Relaxed structures: Fd-3m TiW(110) [bcc (110)] on Fd-3m ZrW2(110)

3 cells of TiW(110) on 2 of ZrW2(110), with [1-1-2] along [001]; the film is strained by −2.1% and −2.1% in the plane and +2.4% along its normal. The learned potential PET-MAD placed the film on the substrate, for up to three pairs of terminations. DFT then relaxed up to 6 Å on each side of the interface, with the rest of the substrate held and the rest of the film rigid, and the same atoms of each slab alone.

The interface (36 Ti, 76 W and 20 Zr atoms), relaxed in r2SCAN+rVV10:
132
Lattice="0 7.6068 0 -10.7576 0 0 0 0 38.4" pbc="T T F"
W -9.407 4.753 6.72
W -6.718 4.754 6.721
W -4.028 4.753 6.72
W -1.339 4.754 6.721
Zr -10.754 1.954 6.767
Zr -5.375 1.954 6.767
Zr -8.066 7.557 6.767
Zr -2.687 7.557 6.767
W -8.061 2.848 7.867
W -2.682 2.848 7.867
W -10.754 6.658 7.863
W -5.375 6.658 7.863
W -9.412 0.949 9.244
W -4.033 0.949 9.244
W -6.721 0.951 9.243
W -1.342 0.951 9.243
Zr -10.756 3.826 9.265
Zr -5.377 3.826 9.265
Zr -8.067 5.677 9.264
Zr -2.689 5.677 9.264
W -8.067 2.849 10.63
W -2.688 2.849 10.63
W -10.756 6.658 10.63
W -5.377 6.658 10.63
Zr -8.068 0 11.96
Zr -2.689 0 11.96
Zr -5.379 1.902 11.96
Zr 0 1.902 11.96
W -9.413 4.754 11.96
W -6.724 4.754 11.96
W -4.034 4.754 11.96
W -1.345 4.754 11.96
W -8.068 2.853 13.304
W -2.689 2.853 13.304
W -5.379 6.656 13.304
W 0 6.656 13.304
W -9.406 0.952 14.628
W -6.724 0.957 14.625
W -4.042 0.958 14.609
W -1.341 0.953 14.599
Zr -10.751 3.823 14.698
Zr -5.39 3.825 14.694
Zr -8.07 5.701 14.706
Zr -2.688 5.665 14.665
W -8.063 2.916 15.973
W -2.674 2.882 16.005
W -10.754 6.615 15.97
W -5.403 6.605 15.975
Zr -2.686 7.473 17.07
Zr -10.733 1.932 17.186
Zr -5.397 2.016 17.205
Zr -8.067 7.602 17.271
W -4.036 4.712 17.62
W -1.37 4.72 17.629
W -9.417 4.816 17.611
W -6.714 4.81 17.576
W -5.243 7.206 18.432
W -2.667 2.124 18.46
W -8.055 2.539 18.47
W -0.143 7.107 18.48
Ti -10.46 3.352 19.954
Ti -3.037 6.201 19.967
W -4.998 3.479 20.095
W -8.515 6.141 20.11
Ti -6.731 0.989 20.229
W -9.4 0.972 20.273
W -2.366 3.709 20.316
Ti -4.092 0.987 20.358
W -1.332 0.969 20.39
Ti -7.7 3.698 20.436
Ti -0.389 5.798 20.394
W -5.873 5.917 20.38
Ti -3.159 2.24 22.543
W -9.446 4.784 22.548
Ti -4.059 4.78 22.47
Ti -7.651 7.316 22.523
Ti -10.339 7.353 22.531
W -8.55 2.236 22.576
W -5.866 2.251 22.558
Ti -0.472 2.303 22.572
Ti -6.737 4.801 22.583
W -1.376 4.792 22.608
W -4.958 7.325 22.585
W -2.277 7.288 22.59
W -9.446 0.972 24.831
Ti -4.067 0.997 24.832
W -1.368 0.974 24.849
Ti -10.341 3.505 24.846
Ti -7.651 3.518 24.83
W -4.957 3.517 24.834
W -2.283 3.508 24.836
W -5.863 6.045 24.836
Ti -0.468 6.037 24.824
W -8.538 6.064 24.846
Ti -3.172 6.07 24.828
Ti -6.755 0.983 24.853
W -8.547 2.243 27.12
W -5.857 2.246 27.121
Ti -3.165 2.249 27.121
Ti -0.48 2.242 27.12
W -9.442 4.781 27.121
Ti -6.751 4.785 27.121
Ti -4.066 4.778 27.12
W -1.376 4.779 27.12
Ti -10.337 7.32 27.121
Ti -7.651 7.313 27.12
W -4.961 7.314 27.12
W -2.271 7.317 27.121
W -9.448 0.966 29.419
Ti -6.756 0.971 29.377
Ti -4.062 0.982 29.379
W -1.368 0.985 29.419
Ti -10.342 3.507 29.377
Ti -7.648 3.517 29.379
W -4.954 3.521 29.419
W -2.276 3.502 29.419
W -5.862 6.038 29.419
Ti -3.171 6.043 29.377
W -8.54 6.056 29.419
Ti -0.476 6.053 29.379
W -8.54 2.24 31.525
W -5.856 2.239 31.52
W -9.441 4.774 31.52
W -1.368 4.776 31.525
W -4.954 7.312 31.525
W -2.27 7.31 31.52
Ti -3.174 2.231 31.718
Ti -0.465 2.258 31.712
Ti -6.76 4.766 31.718
Ti -4.051 4.793 31.712
Ti -10.346 7.302 31.718
Ti -7.636 7.329 31.712

The strained slab of Fd-3m TiW(110) [bcc (110)] alone (36 Ti and 36 W atoms), relaxed in r2SCAN+rVV10:
72
Lattice="0 7.6068 0 -10.7576 0 0 0 0 25.6" pbc="T T F"
Ti -6.78 0.976 7.029
Ti -4.045 1.025 7.029
Ti -10.366 3.512 7.029
Ti -7.631 3.561 7.029
Ti -3.195 6.047 7.029
Ti -0.46 6.097 7.029
W -9.461 0.978 7.276
W -1.364 1.023 7.275
W -2.29 3.513 7.276
W -4.95 3.559 7.275
W -5.876 6.049 7.276
W -8.536 6.095 7.275
W -8.543 2.282 9.371
W -5.869 2.256 9.371
Ti -3.173 2.262 9.397
Ti -0.481 2.275 9.397
W -9.455 4.791 9.371
Ti -6.759 4.797 9.397
Ti -4.067 4.81 9.397
W -1.371 4.817 9.371
Ti -10.344 7.333 9.397
Ti -7.653 7.346 9.397
W -2.283 7.327 9.371
W -4.957 7.353 9.371
Ti -6.75 1.016 11.644
Ti -4.076 0.986 11.644
Ti -7.662 3.521 11.644
Ti -10.336 3.552 11.644
Ti -3.164 6.087 11.644
Ti -0.49 6.057 11.644
W -9.45 1.001 11.664
W -1.376 1 11.665
W -4.962 3.536 11.665
W -2.278 3.537 11.664
W -8.548 6.072 11.665
W -5.864 6.073 11.664
W -8.552 2.267 13.945
W -5.861 2.27 13.946
Ti -3.17 2.273 13.946
Ti -0.484 2.266 13.944
W -9.447 4.805 13.946
Ti -6.756 4.809 13.946
Ti -4.07 4.802 13.944
W -1.38 4.803 13.945
Ti -10.341 7.344 13.946
Ti -7.656 7.337 13.944
W -4.966 7.338 13.945
W -2.275 7.341 13.946
W -9.453 0.99 16.244
Ti -6.761 0.995 16.202
Ti -4.066 1.006 16.203
W -1.373 1.009 16.244
Ti -10.347 3.531 16.202
Ti -7.652 3.541 16.203
W -4.959 3.545 16.244
W -2.281 3.526 16.244
W -8.545 6.08 16.244
W -5.867 6.062 16.244
Ti -3.175 6.067 16.202
Ti -0.48 6.077 16.203
W -8.545 2.264 18.35
W -5.86 2.263 18.345
W -9.446 4.798 18.345
W -1.373 4.8 18.35
W -4.959 7.336 18.35
W -2.274 7.334 18.345
Ti -3.178 2.255 18.542
Ti -0.469 2.282 18.536
Ti -6.764 4.79 18.542
Ti -4.055 4.817 18.536
Ti -10.35 7.326 18.542
Ti -7.641 7.353 18.536

The interface (36 Ti, 76 W and 20 Zr atoms), relaxed in r2SCAN+rVV10:
132
Lattice="0 7.6068 0 -10.7576 0 0 0 0 40.32" pbc="T T F"
W -8.062 2.955 7.394
W -2.684 2.955 7.394
W -10.752 6.556 7.39
W -5.373 6.556 7.39
W -9.41 0.947 8.446
W -6.721 0.947 8.448
W -4.031 0.947 8.446
W -1.342 0.947 8.448
Zr -10.754 3.793 8.569
Zr -5.375 3.793 8.569
Zr -8.062 5.71 8.57
Zr -2.684 5.71 8.57
W -8.065 2.862 9.855
W -2.686 2.862 9.855
W -10.754 6.644 9.855
W -5.375 6.644 9.855
Zr -5.379 1.9 11.171
Zr 0 1.9 11.171
W -9.411 4.753 11.212
W -6.722 4.753 11.211
W -4.032 4.753 11.212
W -1.343 4.753 11.211
Zr -8.069 7.605 11.171
Zr -2.69 7.605 11.171
W -8.068 2.853 12.55
W -2.689 2.853 12.55
W -5.379 6.656 12.55
W 0 6.656 12.55
W -9.413 0.951 13.894
W -6.724 0.951 13.894
W -4.034 0.951 13.894
W -1.345 0.951 13.894
Zr -5.379 3.803 13.894
Zr 0 3.803 13.894
Zr -8.068 5.705 13.894
Zr -2.689 5.705 13.894
W -2.691 2.845 15.238
W -5.383 6.655 15.233
W -0.002 6.66 15.249
W -8.08 2.845 15.251
Zr -8.08 0.019 16.585
Zr -5.398 1.903 16.59
Zr -0.002 1.898 16.596
W -9.423 4.745 16.6
W -6.739 4.73 16.584
W -4.04 4.741 16.585
W -1.349 4.755 16.596
Zr -2.692 7.599 16.581
W -2.702 2.846 17.937
W -5.392 6.639 17.892
W -8.108 2.855 18.023
W -0.002 6.654 17.966
W -4.044 0.934 19.245
Zr -5.362 3.767 19.218
Zr -0.072 3.8 19.231
Zr -8.051 5.736 19.168
Zr -2.7 5.709 19.239
W -9.433 0.945 19.284
W -1.367 0.947 19.276
W -6.747 0.951 19.26
W -5.389 6.625 20.572
Ti -2.76 2.721 20.812
Ti -10.708 6.898 20.932
W -8.322 2.409 21.261
W -0.217 2.111 21.617
Ti -5.401 1.763 21.659
Ti -6.73 4.63 21.697
Ti -9.402 4.767 21.704
W -7.795 7.375 21.652
Ti -2.775 7.533 21.662
W -3.999 4.793 21.831
W -1.329 4.789 21.799
Ti -5.606 6.377 23.522
Ti -9.388 0.926 23.669
W -1.269 0.931 23.827
Ti -2.239 3.362 23.761
Ti -6.762 1.073 23.871
Ti -10.23 3.483 23.886
W -7.554 3.549 23.916
W -4.933 3.552 23.941
W -8.44 6.037 23.906
W -0.356 6.059 23.897
W -3.968 1.031 23.963
Ti -2.988 6.036 23.986
W -8.458 2.261 26.142
Ti -5.771 2.274 26.144
W -0.375 2.251 26.126
Ti -6.625 4.878 26.137
Ti -10.236 7.323 26.136
W -7.556 7.368 26.143
Ti -3.076 2.282 26.168
Ti -9.341 4.798 26.175
W -3.962 4.809 26.18
W -1.282 4.767 26.17
W -4.875 7.324 26.18
Ti -2.159 7.358 26.167
Ti -9.344 1.007 28.44
Ti -6.658 1 28.438
W -3.968 1.001 28.439
W -1.277 1.003 28.44
Ti -10.244 3.535 28.438
W -7.554 3.536 28.439
W -4.863 3.539 28.44
Ti -2.172 3.542 28.44
W -8.449 6.074 28.44
Ti -5.758 6.078 28.44
Ti -3.072 6.071 28.438
W -0.382 6.072 28.439
W -8.455 2.26 30.738
Ti -5.763 2.264 30.695
Ti -3.068 2.275 30.697
W -0.375 2.278 30.738
Ti -9.349 4.8 30.695
Ti -6.654 4.81 30.697
W -3.961 4.814 30.738
W -1.283 4.795 30.738
Ti -10.24 7.346 30.697
W -7.547 7.349 30.738
W -4.869 7.331 30.738
Ti -2.177 7.336 30.695
W -3.961 0.998 32.843
W -1.276 0.996 32.839
W -7.547 3.533 32.843
W -4.862 3.532 32.839
W -8.448 6.067 32.839
W -0.375 6.069 32.843
Ti -9.352 0.988 33.036
Ti -6.643 1.015 33.03
Ti -2.18 3.524 33.036
Ti -10.229 3.551 33.03
Ti -5.766 6.059 33.036
Ti -3.057 6.087 33.03

The interface (36 Ti, 76 W and 20 Zr atoms), relaxed in r2SCAN+rVV10:
132
Lattice="0 7.6068 0 -10.7576 0 0 0 0 40.32" pbc="T T F"
W -8.068 2.827 7.226
W -2.689 2.827 7.226
W -9.43 0.921 8.302
W -6.699 0.925 8.306
W -4.051 0.921 8.302
W -1.321 0.925 8.306
Zr -10.753 3.715 8.402
Zr -5.374 3.715 8.402
Zr -8.066 5.623 8.39
Zr -2.687 5.623 8.39
W -10.751 6.653 9.52
W -5.372 6.653 9.52
W -8.065 2.855 9.682
W -2.686 2.855 9.682
Zr -8.068 7.596 10.932
Zr -2.689 7.596 10.932
Zr -10.755 1.87 10.956
Zr -5.377 1.87 10.956
W -9.422 4.777 10.962
W -6.709 4.777 10.963
W -4.043 4.777 10.962
W -1.33 4.777 10.963
W -8.067 2.857 12.329
W -2.688 2.857 12.329
W -5.378 6.663 12.316
W 0.001 6.663 12.316
W -9.413 0.951 13.652
W -6.724 0.951 13.652
W -4.034 0.951 13.652
W -1.345 0.951 13.652
Zr -5.379 3.803 13.652
Zr 0 3.803 13.652
Zr -8.068 5.705 13.652
Zr -2.689 5.705 13.652
W -8.068 2.856 14.992
W -2.689 2.857 14.978
W -10.754 6.661 15.003
W -5.38 6.664 15.004
W -4.034 4.781 16.343
W -1.339 4.781 16.344
Zr -10.749 1.862 16.37
Zr -5.38 1.873 16.359
W -9.415 4.773 16.352
W -6.715 4.788 16.354
Zr -8.069 7.603 16.381
Zr -2.69 7.601 16.371
W -8.074 2.82 17.595
W -2.698 2.818 17.567
W -10.751 6.65 17.778
W -5.365 6.668 17.781
Zr -10.747 3.833 18.973
Zr -5.388 3.833 18.974
Zr -8.056 5.721 19.02
Zr -2.705 5.774 19.003
W -6.726 0.904 19.14
W -4.062 0.932 19.107
W -1.345 0.893 19.126
W -9.456 0.87 19.168
W -2.672 3.117 20.008
W -8.101 3.016 20.08
Ti -5.139 6.858 20.959
W -10.445 6.967 21.312
Ti -0.451 1.988 21.489
W -5.856 1.951 21.577
Ti -7.742 7.032 21.587
W -2.318 7.014 21.598
Ti -4.112 4.469 21.74
Ti -1.384 4.552 21.726
W -9.481 4.513 21.758
W -6.763 4.516 21.805
W -3.259 1.76 21.903
Ti -8.633 1.747 21.951
Ti -4.148 0.539 23.873
W -6.8 0.63 23.928
Ti -1.394 0.612 23.863
Ti -4.993 3.156 23.948
W -5.878 5.736 23.945
Ti -0.451 5.756 23.859
W -9.491 0.597 24.026
W -10.373 3.167 23.978
Ti -7.668 3.183 24.039
W -2.286 3.168 24.019
Ti -8.566 5.712 23.966
W -3.174 5.676 23.969
W -5.876 1.894 26.246
W -3.205 1.878 26.24
Ti -0.512 1.89 26.224
Ti -1.385 4.435 26.231
W -10.376 6.96 26.231
Ti -7.675 6.976 26.219
Ti -4.993 6.959 26.199
W -2.3 6.965 26.21
Ti -8.569 1.906 26.285
W -9.464 4.441 26.255
W -6.786 4.422 26.266
Ti -4.094 4.427 26.252
W -9.474 0.627 28.522
W -6.783 0.629 28.523
Ti -4.092 0.633 28.523
Ti -1.406 0.626 28.521
W -10.369 3.165 28.523
Ti -7.678 3.168 28.523
Ti -4.992 3.161 28.521
W -2.302 3.162 28.522
Ti -8.578 5.697 28.521
W -5.888 5.698 28.522
W -3.197 5.701 28.523
Ti -0.506 5.704 28.523
Ti -8.574 1.901 30.78
W -5.881 1.904 30.82
W -3.203 1.886 30.821
Ti -0.511 1.891 30.778
W -9.467 4.44 30.82
W -6.789 4.421 30.821
Ti -4.097 4.426 30.778
Ti -1.403 4.436 30.78
W -10.374 6.957 30.821
Ti -7.683 6.962 30.778
Ti -4.988 6.972 30.78
W -2.295 6.976 30.82
W -9.467 0.624 32.926
W -6.782 0.622 32.922
W -10.368 3.158 32.922
W -2.295 3.159 32.926
W -5.881 5.695 32.926
W -3.196 5.693 32.922
Ti -4.1 0.614 33.119
Ti -1.391 0.641 33.113
Ti -7.686 3.15 33.119
Ti -4.977 3.177 33.113
Ti -8.563 5.713 33.113
Ti -0.515 5.686 33.119
